Relaxed structures from a DFT study of Hf3Al2 (P42/mnm)

They can include metastable forms and reference structures, such as a clean host or a free molecule. Learned potentials proposed many of the starting structures, and made any amorphous part.

A crystal (Hf3Al2), relaxed in rev-vdW-DF2:
{"group": "P4_2/mnm", "cell": {"a": 7.538, "c": 6.863}, "sites": [["Al", "8j", 0.1214, 0.8786, 0.2918], ["Hf", "4d", 0, 0.5, 0.25], ["Hf", "4f", 0.1537, 0.1537, 0], ["Hf", "4g", 0.204, 0.204, 0.5]]}
